Relaxed structures from a DFT study of an adlayer of OH on Ni/Si-terminated NiSi(111)

They can include metastable forms and reference structures, such as a clean host or a free molecule. Learned potentials proposed many of the starting structures, and made any amorphous part.

A slab (H6Ni42O6Si48), relaxed in rev-vdW-DF2 with the first 51 atoms held:
102
Lattice="12.2077 0 0 -3.6401 9.4845 0 0 0 25" pbc="T T F"
Si 10.925 0.632 6
Si 5.643 3.794 6
Si 0.36 6.955 6
Ni 10.224 2.833 6.214
Ni 4.942 5.995 6.214
Ni -0.341 9.156 6.214
Si 5.426 0.475 6.349
Si 0.144 3.637 6.349
Si 7.069 6.798 6.349
Si 1.746 1.488 6.425
Si 8.671 4.65 6.425
Si 3.389 7.811 6.425
Ni 3.874 2.291 6.56
Ni -1.409 5.453 6.56
Ni 5.516 8.614 6.56
Si 8.455 1.331 6.774
Si 3.172 4.492 6.774
Si -2.11 7.654 6.774
Ni 6.365 2.25 7.511
Ni 1.083 5.412 7.511
Ni 8.008 8.573 7.511
Ni -0.119 1.743 7.78
Ni 6.806 4.905 7.78
Ni 1.523 8.066 7.78
Si 9.998 2.662 8.517
Si 4.716 5.824 8.517
Si -0.567 8.985 8.517
Ni 2.372 1.702 8.731
Ni 9.297 4.863 8.731
Ni 4.015 8.025 8.731
Si 6.102 0.357 8.942
Si 4.499 2.505 8.866
Si 0.82 3.518 8.942
Si -0.783 5.667 8.866
Si 7.745 6.68 8.942
Si 6.142 8.828 8.866
Ni 8.229 1.16 9.077
Ni 2.947 4.321 9.077
Ni -2.336 7.483 9.077
Si 0.603 0.2 9.291
Si 7.528 3.361 9.291
Si 2.246 6.522 9.291
Ni 10.721 1.119 10.028
Ni 5.438 4.28 10.028
Ni 0.156 7.441 10.028
Ni 4.236 0.612 10.296
Ni -1.046 3.773 10.296
Ni 5.879 6.934 10.296
Si 2.147 1.531 11.033
Si 9.072 4.692 11.033
Si 3.789 7.854 11.033
Ni 6.716 0.572 11.231
Ni 1.437 3.748 11.268
Ni 8.346 6.907 11.277
Si 8.861 1.351 11.423
Si 3.596 4.514 11.434
Si -0.113 5.561 11.402
Si -1.712 7.686 11.438
Si 6.825 8.712 11.434
Si 5.185 2.381 11.471
Ni 7.329 3.155 11.541
Ni 0.427 0.012 11.561
Ni 2.049 6.328 11.561
Si -0.296 2.228 11.716
Si 6.607 5.376 11.781
Si 1.345 8.549 11.753
Ni 4.49 6.319 12.605
Ni 9.709 3.091 12.706
Ni 3.295 2.582 12.842
Ni -1.98 5.751 12.79
Ni 4.957 8.955 12.821
Ni -0.87 9.396 12.791
Si 6.566 0.27 13.628
Si 1.252 3.355 13.649
Ni 0.518 5.581 13.573
Ni 7.493 8.834 13.616
Ni 5.792 2.546 13.667
Si 8.192 6.576 13.654
Ni -0.555 1.911 13.849
Si 7.821 3.543 13.831
Si 2.587 6.354 13.944
Ni 1.197 8.151 13.899
Si 4.205 4.361 13.998
Ni 6.324 5.148 13.975
Si 9.584 1.069 14.111
Si -0.929 7.321 14.074
Si 0.955 0.325 14.169
Si 4.24 0.973 14.29
Si -1.121 4.145 14.253
Si 5.818 7.393 14.288
O 9.122 1.325 15.704
O -1.39 7.323 15.705
O 1.329 0.296 15.811
O 3.966 1.043 15.913
O -1.523 4.34 15.87
O 5.376 7.688 15.882
H 3.014 0.869 16.133
H -1.568 6.422 16.055
H -2.09 8.854 16.097
H 8.917 0.495 16.182
H 10.22 3.59 16.287
H 5.312 6.92 16.474

A slab (H8Ni42O8Si48), relaxed in rev-vdW-DF2 with the first 51 atoms held:
106
Lattice="12.2077 0 0 -3.6401 9.4845 0 0 0 25" pbc="T T F"
Si 10.925 0.632 6
Si 5.643 3.794 6
Si 0.36 6.955 6
Ni 10.224 2.833 6.214
Ni 4.942 5.995 6.214
Ni -0.341 9.156 6.214
Si 5.426 0.475 6.349
Si 0.144 3.637 6.349
Si 7.069 6.798 6.349
Si 1.746 1.488 6.425
Si 8.671 4.65 6.425
Si 3.389 7.811 6.425
Ni 3.874 2.291 6.56
Ni -1.409 5.453 6.56
Ni 5.516 8.614 6.56
Si 8.455 1.331 6.774
Si 3.172 4.492 6.774
Si -2.11 7.654 6.774
Ni 6.365 2.25 7.511
Ni 1.083 5.412 7.511
Ni 8.008 8.573 7.511
Ni -0.119 1.743 7.78
Ni 6.806 4.905 7.78
Ni 1.523 8.066 7.78
Si 9.998 2.662 8.517
Si 4.716 5.824 8.517
Si -0.567 8.985 8.517
Ni 2.372 1.702 8.731
Ni 9.297 4.863 8.731
Ni 4.015 8.025 8.731
Si 6.102 0.357 8.942
Si 4.499 2.505 8.866
Si 0.82 3.518 8.942
Si -0.783 5.667 8.866
Si 7.745 6.68 8.942
Si 6.142 8.828 8.866
Ni 8.229 1.16 9.077
Ni 2.947 4.321 9.077
Ni -2.336 7.483 9.077
Si 0.603 0.2 9.291
Si 7.528 3.361 9.291
Si 2.246 6.522 9.291
Ni 10.721 1.119 10.028
Ni 5.438 4.28 10.028
Ni 0.156 7.441 10.028
Ni 4.236 0.612 10.296
Ni -1.046 3.773 10.296
Ni 5.879 6.934 10.296
Si 2.147 1.531 11.033
Si 9.072 4.692 11.033
Si 3.789 7.854 11.033
Ni 6.725 0.598 11.263
Ni 1.429 3.752 11.257
Ni 8.358 6.906 11.256
Si 8.873 1.373 11.447
Si 5.199 2.398 11.415
Si 3.578 4.518 11.442
Si -0.093 5.549 11.425
Si -1.698 7.666 11.432
Si 6.834 8.72 11.406
Ni -3.213 9.478 11.529
Ni 7.361 3.176 11.556
Ni 2.071 6.338 11.554
Si 6.626 5.391 11.734
Si 1.363 8.558 11.715
Si -0.298 2.221 11.762
Ni -0.821 9.411 12.694
Ni 3.33 2.574 12.786
Ni 9.678 3.105 12.796
Ni -1.963 5.762 12.811
Ni 4.385 6.251 12.771
Ni 4.971 8.903 12.779
Si 6.587 0.222 13.644
Ni 5.887 2.467 13.594
Si 1.3 3.421 13.636
Ni 0.595 5.668 13.595
Si 8.194 6.518 13.641
Ni 7.51 8.79 13.564
Si 0.933 0.352 13.83
Ni 1.122 8.252 13.849
Ni -0.54 1.977 13.932
Ni 6.354 5.092 13.877
Si 9.625 1.002 14.078
Si 4.335 4.119 14.109
Si -0.946 7.382 14.078
Si 4.229 1.003 14.243
Si 7.873 3.507 14.175
Si 2.603 6.649 14.169
Si -1.05 4.239 14.303
Si 5.863 7.353 14.264
O 9.16 0.99 15.7
O 3.853 4.133 15.732
O -1.391 7.606 15.679
O 8.279 3.463 15.81
O 3 6.609 15.809
O 3.812 1.169 15.86
O -1.412 4.503 15.905
O 5.496 7.628 15.871
H 9.078 0.062 16.04
H 8.494 2.535 16.098
H 3.686 3.232 16.092
H 9.88 4.176 16.119
H 3.191 5.678 16.107
H 4.585 7.281 16.085
H -1.48 6.751 16.154
H 3.329 0.42 16.259

A slab (H8Ni42O8Si48), relaxed in rev-vdW-DF2 with the first 51 atoms held:
106
Lattice="12.2077 0 0 -3.6401 9.4845 0 0 0 25" pbc="T T F"
Si 10.925 0.632 6
Si 5.643 3.794 6
Si 0.36 6.955 6
Ni 10.224 2.833 6.214
Ni 4.942 5.995 6.214
Ni -0.341 9.156 6.214
Si 5.426 0.475 6.349
Si 0.144 3.637 6.349
Si 7.069 6.798 6.349
Si 1.746 1.488 6.425
Si 8.671 4.65 6.425
Si 3.389 7.811 6.425
Ni 3.874 2.291 6.56
Ni -1.409 5.453 6.56
Ni 5.516 8.614 6.56
Si 8.455 1.331 6.774
Si 3.172 4.492 6.774
Si -2.11 7.654 6.774
Ni 6.365 2.25 7.511
Ni 1.083 5.412 7.511
Ni 8.008 8.573 7.511
Ni -0.119 1.743 7.78
Ni 6.806 4.905 7.78
Ni 1.523 8.066 7.78
Si 9.998 2.662 8.517
Si 4.716 5.824 8.517
Si -0.567 8.985 8.517
Ni 2.372 1.702 8.731
Ni 9.297 4.863 8.731
Ni 4.015 8.025 8.731
Si 6.102 0.357 8.942
Si 4.499 2.505 8.866
Si 0.82 3.518 8.942
Si -0.783 5.667 8.866
Si 7.745 6.68 8.942
Si 6.142 8.828 8.866
Ni 8.229 1.16 9.077
Ni 2.947 4.321 9.077
Ni -2.336 7.483 9.077
Si 0.603 0.2 9.291
Si 7.528 3.361 9.291
Si 2.246 6.522 9.291
Ni 10.721 1.119 10.028
Ni 5.438 4.28 10.028
Ni 0.156 7.441 10.028
Ni 4.236 0.612 10.296
Ni -1.046 3.773 10.296
Ni 5.879 6.934 10.296
Si 2.147 1.531 11.033
Si 9.072 4.692 11.033
Si 3.789 7.854 11.033
Ni 6.735 0.592 11.235
Ni 1.437 3.758 11.287
Ni 8.352 6.91 11.29
Si 8.873 1.373 11.442
Si 5.214 2.389 11.444
Si 3.59 4.529 11.417
Si -0.09 5.558 11.401
Si -1.706 7.681 11.439
Si 6.846 8.717 11.399
Ni 2.072 6.343 11.55
Ni 0.44 0.016 11.551
Ni 7.362 3.176 11.563
Si -0.294 2.232 11.733
Si 1.37 8.567 11.725
Si 6.599 5.387 11.756
Ni 4.411 6.3 12.728
Ni 3.32 2.53 12.798
Ni 9.687 3.1 12.78
Ni -1.956 5.735 12.782
Ni 4.984 8.911 12.77
Ni -0.864 9.403 12.758
Si 6.596 0.242 13.619
Ni 5.877 2.514 13.63
Ni 0.605 5.625 13.568
Ni 7.558 8.8 13.562
Si 1.315 3.407 13.67
Si 8.211 6.526 13.665
Ni -0.524 1.955 13.886
Si 4.291 4.228 13.89
Ni 6.343 5.119 13.92
Ni 1.16 8.202 13.851
Si 0.986 0.352 14.149
Si 9.653 0.989 14.063
Si -0.91 7.318 14.057
Si 7.892 3.548 14.164
Si 2.618 6.512 14.152
Si 4.279 0.98 14.263
Si -1.042 4.205 14.274
Si 5.892 7.387 14.262
O 9.177 1 15.683
O -1.376 7.321 15.682
O 1.367 0.302 15.786
O 8.297 3.463 15.799
O 3.067 6.456 15.799
O 3.999 1.042 15.886
O -1.42 4.487 15.877
O 5.508 7.631 15.87
H 9.081 0.08 16.036
H -1.487 6.394 16.016
H 3.047 0.874 16.107
H 8.502 2.526 16.07
H 9.875 4.141 16.09
H 4.654 7.188 16.114
H -2.074 8.855 16.075
H 2.329 6.641 16.41

A slab (H8Ni42O8Si48), relaxed in rev-vdW-DF2 with the first 51 atoms held:
106
Lattice="12.2077 0 0 -3.6401 9.4845 0 0 0 25" pbc="T T F"
Si 10.925 0.632 6
Si 5.643 3.794 6
Si 0.36 6.955 6
Ni 10.224 2.833 6.214
Ni 4.942 5.995 6.214
Ni -0.341 9.156 6.214
Si 5.426 0.475 6.349
Si 0.144 3.637 6.349
Si 7.069 6.798 6.349
Si 1.746 1.488 6.425
Si 8.671 4.65 6.425
Si 3.389 7.811 6.425
Ni 3.874 2.291 6.56
Ni -1.409 5.453 6.56
Ni 5.516 8.614 6.56
Si 8.455 1.331 6.774
Si 3.172 4.492 6.774
Si -2.11 7.654 6.774
Ni 6.365 2.25 7.511
Ni 1.083 5.412 7.511
Ni 8.008 8.573 7.511
Ni -0.119 1.743 7.78
Ni 6.806 4.905 7.78
Ni 1.523 8.066 7.78
Si 9.998 2.662 8.517
Si 4.716 5.824 8.517
Si -0.567 8.985 8.517
Ni 2.372 1.702 8.731
Ni 9.297 4.863 8.731
Ni 4.015 8.025 8.731
Si 6.102 0.357 8.942
Si 4.499 2.505 8.866
Si 0.82 3.518 8.942
Si -0.783 5.667 8.866
Si 7.745 6.68 8.942
Si 6.142 8.828 8.866
Ni 8.229 1.16 9.077
Ni 2.947 4.321 9.077
Ni -2.336 7.483 9.077
Si 0.603 0.2 9.291
Si 7.528 3.361 9.291
Si 2.246 6.522 9.291
Ni 10.721 1.119 10.028
Ni 5.438 4.28 10.028
Ni 0.156 7.441 10.028
Ni 4.236 0.612 10.296
Ni -1.046 3.773 10.296
Ni 5.879 6.934 10.296
Si 2.147 1.531 11.033
Si 9.072 4.692 11.033
Si 3.789 7.854 11.033
Ni 6.739 0.594 11.177
Ni 1.435 3.759 11.296
Si -0.1 5.568 11.34
Ni 8.36 6.914 11.294
Si 8.866 1.373 11.431
Si 3.591 4.506 11.437
Si -1.706 7.699 11.444
Si 6.83 8.717 11.418
Ni 0.428 0.017 11.55
Si 5.206 2.38 11.465
Ni 7.344 3.176 11.574
Ni 2.062 6.373 11.614
Si -0.309 2.227 11.733
Si 6.609 5.391 11.747
Si 1.366 8.58 11.746
Ni 4.466 6.297 12.592
Ni 3.319 2.551 12.82
Ni 9.664 3.09 12.779
Ni -1.946 5.734 12.769
Ni 4.946 8.928 12.788
Ni -0.843 9.398 12.786
Si 6.636 0.455 13.537
Ni 0.532 5.495 13.474
Ni 7.53 8.779 13.59
Ni 5.82 2.606 13.683
Si 1.254 3.272 13.653
Si 8.206 6.515 13.669
Ni -0.564 1.876 13.873
Ni 6.334 5.132 13.902
Ni 1.337 8.193 13.881
Si 4.246 4.305 14.031
Si -0.797 7.316 14.011
Si 9.606 0.976 14.101
Si 2.59 6 14.08
Si 0.976 0.292 14.169
Si 7.883 3.577 14.165
Si 5.831 7.352 14.208
Si 4.284 0.971 14.275
Si -1.087 4.142 14.269
O 2.514 7.15 15.341
O -1.225 7.3 15.641
H 3.391 7.504 15.638
O 9.123 1.018 15.725
O 1.372 0.23 15.802
O 8.271 3.495 15.808
O 5.244 7.62 15.809
O 4.02 1.048 15.901
O -1.426 4.466 15.872
H -1.338 6.373 15.978
H 8.939 0.119 16.078
H 3.078 0.852 16.133
H 8.467 2.557 16.082
H 9.861 4.156 16.101
H -1.983 8.793 16.053
H 5.603 7.016 16.485

A slab (H8Ni42O8Si48), relaxed in rev-vdW-DF2 with the first 51 atoms held:
106
Lattice="12.2077 0 0 -3.6401 9.4845 0 0 0 25" pbc="T T F"
Si 10.925 0.632 6
Si 5.643 3.794 6
Si 0.36 6.955 6
Ni 10.224 2.833 6.214
Ni 4.942 5.995 6.214
Ni -0.341 9.156 6.214
Si 5.426 0.475 6.349
Si 0.144 3.637 6.349
Si 7.069 6.798 6.349
Si 1.746 1.488 6.425
Si 8.671 4.65 6.425
Si 3.389 7.811 6.425
Ni 3.874 2.291 6.56
Ni -1.409 5.453 6.56
Ni 5.516 8.614 6.56
Si 8.455 1.331 6.774
Si 3.172 4.492 6.774
Si -2.11 7.654 6.774
Ni 6.365 2.25 7.511
Ni 1.083 5.412 7.511
Ni 8.008 8.573 7.511
Ni -0.119 1.743 7.78
Ni 6.806 4.905 7.78
Ni 1.523 8.066 7.78
Si 9.998 2.662 8.517
Si 4.716 5.824 8.517
Si -0.567 8.985 8.517
Ni 2.372 1.702 8.731
Ni 9.297 4.863 8.731
Ni 4.015 8.025 8.731
Si 6.102 0.357 8.942
Si 4.499 2.505 8.866
Si 0.82 3.518 8.942
Si -0.783 5.667 8.866
Si 7.745 6.68 8.942
Si 6.142 8.828 8.866
Ni 8.229 1.16 9.077
Ni 2.947 4.321 9.077
Ni -2.336 7.483 9.077
Si 0.603 0.2 9.291
Si 7.528 3.361 9.291
Si 2.246 6.522 9.291
Ni 10.721 1.119 10.028
Ni 5.438 4.28 10.028
Ni 0.156 7.441 10.028
Ni 4.236 0.612 10.296
Ni -1.046 3.773 10.296
Ni 5.879 6.934 10.296
Si 2.147 1.531 11.033
Si 9.072 4.692 11.033
Si 3.789 7.854 11.033
Ni 6.735 0.591 11.235
Ni 1.438 3.758 11.286
Ni 8.352 6.91 11.29
Si 8.873 1.373 11.442
Si 5.215 2.389 11.444
Si 3.59 4.528 11.416
Si -0.089 5.558 11.401
Si -1.707 7.681 11.438
Si 6.846 8.717 11.399
Ni 0.441 0.017 11.552
Ni 7.363 3.176 11.564
Ni 2.073 6.342 11.55
Si -0.293 2.233 11.732
Si 1.369 8.566 11.725
Si 6.599 5.386 11.757
Ni 4.412 6.3 12.727
Ni 3.32 2.529 12.797
Ni 9.688 3.1 12.78
Ni -1.955 5.735 12.782
Ni 4.984 8.912 12.77
Ni -0.864 9.403 12.758
Si 6.596 0.242 13.619
Ni 5.877 2.514 13.631
Ni 0.606 5.626 13.569
Ni 7.558 8.799 13.562
Si 1.317 3.41 13.67
Si 8.211 6.525 13.664
Ni -0.522 1.957 13.885
Si 4.29 4.228 13.887
Ni 6.343 5.12 13.92
Ni 1.159 8.202 13.851
Si 0.985 0.35 14.147
Si 9.655 0.99 14.062
Si -0.91 7.318 14.058
Si 7.893 3.549 14.164
Si 2.62 6.514 14.15
Si 4.28 0.979 14.262
Si -1.042 4.205 14.274
Si 5.89 7.387 14.262
O 9.182 1.002 15.683
O -1.378 7.321 15.682
O 1.368 0.302 15.784
O 8.298 3.463 15.8
O 3.072 6.449 15.797
O 3.998 1.04 15.885
O -1.42 4.489 15.878
O 5.508 7.633 15.871
H 9.085 0.081 16.035
H -1.488 6.393 16.015
H 3.044 0.878 16.102
H 8.503 2.527 16.071
H 9.876 4.142 16.091
H 4.654 7.188 16.113
H -2.074 8.854 16.073
H 2.337 6.639 16.408

A slab (H10Ni42O10Si48), relaxed in rev-vdW-DF2 with the first 51 atoms held:
110
Lattice="12.2077 0 0 -3.6401 9.4845 0 0 0 25" pbc="T T F"
Si 10.925 0.632 6
Si 5.643 3.794 6
Si 0.36 6.955 6
Ni 10.224 2.833 6.214
Ni 4.942 5.995 6.214
Ni -0.341 9.156 6.214
Si 5.426 0.475 6.349
Si 0.144 3.637 6.349
Si 7.069 6.798 6.349
Si 1.746 1.488 6.425
Si 8.671 4.65 6.425
Si 3.389 7.811 6.425
Ni 3.874 2.291 6.56
Ni -1.409 5.453 6.56
Ni 5.516 8.614 6.56
Si 8.455 1.331 6.774
Si 3.172 4.492 6.774
Si -2.11 7.654 6.774
Ni 6.365 2.25 7.511
Ni 1.083 5.412 7.511
Ni 8.008 8.573 7.511
Ni -0.119 1.743 7.78
Ni 6.806 4.905 7.78
Ni 1.523 8.066 7.78
Si 9.998 2.662 8.517
Si 4.716 5.824 8.517
Si -0.567 8.985 8.517
Ni 2.372 1.702 8.731
Ni 9.297 4.863 8.731
Ni 4.015 8.025 8.731
Si 6.102 0.357 8.942
Si 4.499 2.505 8.866
Si 0.82 3.518 8.942
Si -0.783 5.667 8.866
Si 7.745 6.68 8.942
Si 6.142 8.828 8.866
Ni 8.229 1.16 9.077
Ni 2.947 4.321 9.077
Ni -2.336 7.483 9.077
Si 0.603 0.2 9.291
Si 7.528 3.361 9.291
Si 2.246 6.522 9.291
Ni 10.721 1.119 10.028
Ni 5.438 4.28 10.028
Ni 0.156 7.441 10.028
Ni 4.236 0.612 10.296
Ni -1.046 3.773 10.296
Ni 5.879 6.934 10.296
Si 2.147 1.531 11.033
Si 9.072 4.692 11.033
Si 3.789 7.854 11.033
Ni 6.71 0.588 11.268
Ni 1.441 3.755 11.264
Ni 8.357 6.923 11.25
Si 5.218 2.391 11.401
Si 3.588 4.506 11.442
Si -0.082 5.553 11.393
Si -1.708 7.681 11.431
Si 6.813 8.719 11.438
Ni 0.426 0.014 11.549
Si 8.856 1.343 11.466
Ni 7.372 3.172 11.541
Ni 2.085 6.322 11.541
Si -0.286 2.235 11.723
Si 6.641 5.395 11.72
Si 1.369 8.543 11.716
Ni 9.708 3.101 12.728
Ni 4.406 6.244 12.739
Ni -0.87 9.404 12.741
Ni 3.344 2.55 12.763
Ni -1.951 5.722 12.764
Ni 4.918 8.925 12.853
Ni 5.952 2.44 13.546
Ni 0.635 5.611 13.538
Si 1.313 3.358 13.637
Si 8.224 6.54 13.623
Ni 7.556 8.789 13.585
Ni 6.383 5.101 13.848
Ni 1.109 8.235 13.845
Ni -0.534 1.933 13.861
Si -0.921 7.291 14.026
Si 6.656 0.162 14.086
Si 0.988 0.353 14.139
Si 9.66 0.968 14.126
Si 7.914 3.531 14.117
Si 4.393 4.088 14.062
Si 2.622 6.647 14.137
Si 4.288 1.01 14.207
Si -1.017 4.191 14.242
Si 5.881 7.353 14.26
O 9.273 1.129 15.745
O 8.333 3.55 15.747
O 3.921 4.088 15.681
O -1.348 7.318 15.658
O 6.946 0.035 15.784
O 1.412 0.297 15.769
O 3.947 1.214 15.842
O -1.372 4.489 15.846
O 2.983 6.528 15.769
O 5.615 7.363 15.885
H 8.466 0.596 16.022
H 8.673 2.639 16.005
H 3.852 3.167 16.035
H 3.201 5.595 16.04
H -1.404 6.396 16.018
H 3.022 0.9 16.051
H 9.897 4.217 16.05
H 4.667 7.186 16.116
H -2.045 8.845 16.056
H 6.183 0.267 16.346

A slab (H10Ni42O10Si48), relaxed in rev-vdW-DF2 with the first 51 atoms held:
110
Lattice="12.2077 0 0 -3.6401 9.4845 0 0 0 25" pbc="T T F"
Si 10.925 0.632 6
Si 5.643 3.794 6
Si 0.36 6.955 6
Ni 10.224 2.833 6.214
Ni 4.942 5.995 6.214
Ni -0.341 9.156 6.214
Si 5.426 0.475 6.349
Si 0.144 3.637 6.349
Si 7.069 6.798 6.349
Si 1.746 1.488 6.425
Si 8.671 4.65 6.425
Si 3.389 7.811 6.425
Ni 3.874 2.291 6.56
Ni -1.409 5.453 6.56
Ni 5.516 8.614 6.56
Si 8.455 1.331 6.774
Si 3.172 4.492 6.774
Si -2.11 7.654 6.774
Ni 6.365 2.25 7.511
Ni 1.083 5.412 7.511
Ni 8.008 8.573 7.511
Ni -0.119 1.743 7.78
Ni 6.806 4.905 7.78
Ni 1.523 8.066 7.78
Si 9.998 2.662 8.517
Si 4.716 5.824 8.517
Si -0.567 8.985 8.517
Ni 2.372 1.702 8.731
Ni 9.297 4.863 8.731
Ni 4.015 8.025 8.731
Si 6.102 0.357 8.942
Si 4.499 2.505 8.866
Si 0.82 3.518 8.942
Si -0.783 5.667 8.866
Si 7.745 6.68 8.942
Si 6.142 8.828 8.866
Ni 8.229 1.16 9.077
Ni 2.947 4.321 9.077
Ni -2.336 7.483 9.077
Si 0.603 0.2 9.291
Si 7.528 3.361 9.291
Si 2.246 6.522 9.291
Ni 10.721 1.119 10.028
Ni 5.438 4.28 10.028
Ni 0.156 7.441 10.028
Ni 4.236 0.612 10.296
Ni -1.046 3.773 10.296
Ni 5.879 6.934 10.296
Si 2.147 1.531 11.033
Si 9.072 4.692 11.033
Si 3.789 7.854 11.033
Ni 8.364 6.922 11.244
Ni 6.706 0.583 11.277
Ni 1.441 3.756 11.261
Si 5.218 2.388 11.412
Si 3.59 4.503 11.442
Si -0.079 5.553 11.391
Si -1.703 7.687 11.431
Si 6.819 8.718 11.426
Ni 0.428 0.015 11.547
Si 8.853 1.341 11.471
Ni 7.369 3.171 11.545
Ni 2.087 6.322 11.54
Si -0.285 2.236 11.723
Si 6.647 5.395 11.713
Si 1.36 8.542 11.721
Ni 9.705 3.101 12.729
Ni 4.413 6.244 12.735
Ni 3.344 2.552 12.765
Ni -1.945 5.724 12.761
Ni 4.924 8.913 12.836
Ni -0.876 9.411 12.751
Ni 0.637 5.619 13.54
Ni 5.948 2.424 13.568
Si 1.309 3.361 13.634
Si 8.233 6.537 13.613
Ni 7.551 8.79 13.573
Ni 6.392 5.086 13.838
Ni -0.54 1.935 13.86
Ni 1.096 8.253 13.858
Si -0.926 7.295 14.029
Si 6.64 0.161 14.109
Si 0.973 0.346 14.135
Si 9.655 0.967 14.118
Si 7.912 3.511 14.13
Si 4.39 4.1 14.059
Si 2.624 6.67 14.102
Si -1.017 4.194 14.241
Si 5.904 7.339 14.239
Si 4.263 1.029 14.255
O 9.241 1.114 15.729
O 3.888 4.142 15.668
O -1.353 7.32 15.66
O 6.924 0.025 15.807
O 1.36 0.284 15.773
O 3.841 1.307 15.848
O 8.34 3.551 15.756
O -1.371 4.49 15.845
O 2.995 6.612 15.759
O 5.676 7.327 15.874
H 8.434 0.564 15.992
H 2.922 0.97 16.046
H 8.651 2.635 16.028
H 3.801 3.223 16.031
H 9.899 4.21 16.05
H -1.409 6.397 16.019
H 3.171 5.677 16.056
H 4.761 7.052 16.118
H -2.068 8.839 16.06
H 3.061 8.633 16.184

A slab (H10Ni42O10Si48), relaxed in rev-vdW-DF2 with the first 51 atoms held:
110
Lattice="12.2077 0 0 -3.6401 9.4845 0 0 0 25" pbc="T T F"
Si 10.925 0.632 6
Si 5.643 3.794 6
Si 0.36 6.955 6
Ni 10.224 2.833 6.214
Ni 4.942 5.995 6.214
Ni -0.341 9.156 6.214
Si 5.426 0.475 6.349
Si 0.144 3.637 6.349
Si 7.069 6.798 6.349
Si 1.746 1.488 6.425
Si 8.671 4.65 6.425
Si 3.389 7.811 6.425
Ni 3.874 2.291 6.56
Ni -1.409 5.453 6.56
Ni 5.516 8.614 6.56
Si 8.455 1.331 6.774
Si 3.172 4.492 6.774
Si -2.11 7.654 6.774
Ni 6.365 2.25 7.511
Ni 1.083 5.412 7.511
Ni 8.008 8.573 7.511
Ni -0.119 1.743 7.78
Ni 6.806 4.905 7.78
Ni 1.523 8.066 7.78
Si 9.998 2.662 8.517
Si 4.716 5.824 8.517
Si -0.567 8.985 8.517
Ni 2.372 1.702 8.731
Ni 9.297 4.863 8.731
Ni 4.015 8.025 8.731
Si 6.102 0.357 8.942
Si 4.499 2.505 8.866
Si 0.82 3.518 8.942
Si -0.783 5.667 8.866
Si 7.745 6.68 8.942
Si 6.142 8.828 8.866
Ni 8.229 1.16 9.077
Ni 2.947 4.321 9.077
Ni -2.336 7.483 9.077
Si 0.603 0.2 9.291
Si 7.528 3.361 9.291
Si 2.246 6.522 9.291
Ni 10.721 1.119 10.028
Ni 5.438 4.28 10.028
Ni 0.156 7.441 10.028
Ni 4.236 0.612 10.296
Ni -1.046 3.773 10.296
Ni 5.879 6.934 10.296
Si 2.147 1.531 11.033
Si 9.072 4.692 11.033
Si 3.789 7.854 11.033
Ni 8.371 6.929 11.186
Ni 6.695 0.584 11.277
Si 5.194 2.402 11.346
Ni 1.444 3.759 11.276
Si 8.839 1.323 11.43
Si 3.59 4.525 11.45
Si -0.087 5.559 11.412
Si -1.703 7.681 11.423
Si 6.809 8.71 11.464
Ni 0.42 0.01 11.555
Ni 7.344 3.208 11.574
Ni 2.083 6.326 11.551
Si -0.278 2.231 11.713
Si 6.644 5.421 11.75
Si 1.351 8.534 11.723
Ni 9.72 3.075 12.665
Ni 3.35 2.549 12.77
Ni -1.969 5.736 12.782
Ni 4.427 6.23 12.792
Ni -0.884 9.389 12.765
Ni 4.92 8.943 12.889
Ni 5.859 2.318 13.468
Si 8.263 6.728 13.534
Ni 0.615 5.601 13.578
Ni 7.505 8.887 13.632
Si 1.31 3.359 13.655
Ni -0.531 1.934 13.847
Ni 6.529 5.098 13.888
Ni 1.12 8.197 13.861
Si 7.85 3.076 13.959
Si 4.475 4.102 14.045
Si 6.662 0.131 14.127
Si -0.936 7.288 14.056
Si 0.976 0.352 14.167
Si 4.233 0.956 14.228
Si 9.623 1.054 14.184
Si -1.072 4.155 14.204
Si 2.623 6.59 14.192
Si 5.895 7.348 14.287
O 7.769 4.061 15.347
H 8.637 4.445 15.625
O 4.043 4.065 15.675
O -1.355 7.331 15.7
O 6.948 0.1 15.826
O 1.386 0.303 15.806
O 9.223 1.405 15.766
O -1.629 4.376 15.805
O 3.004 6.485 15.82
O 3.925 1.206 15.864
O 5.658 7.401 15.917
H 3.936 3.138 16.005
H 2.997 0.91 16.09
H 8.409 0.923 16.091
H 3.295 5.567 16.071
H -1.477 6.436 16.086
H -2.057 8.854 16.088
H 4.717 7.237 16.17
H 6.155 0.288 16.364
H 10.599 3.573 16.361
